Relaxed surfaces of Ba2ZrO4 (I4/mmm)

Miller indices refer to the conventional cell with roughly a = 4.2 Å, c = 13.4 Å. A slab's termination, or an adsorbate's site, needn't be the most stable one. Unless it was free, the lattice is the bulk crystal's, which may come from another functional.

A (001) slab (4 Ba, 8 O and 2 Zr atoms), relaxed in r2SCAN+rVV10:
14
Lattice="4.1809 0 0 0 4.1809 0 0 0 26.7466" pbc="T T F"
O 0 0 7.927
Ba 2.09 2.09 8.044
Zr 0 0 9.991
O 2.09 0 9.994
O 0 2.09 9.994
Ba 2.09 2.09 12.007
O 0 0 12.135
O 2.09 2.09 14.611
Ba 0 0 14.74
O 2.09 0 16.752
O 0 2.09 16.752
Zr 2.09 2.09 16.755
Ba 0 0 18.703
O 2.09 2.09 18.82
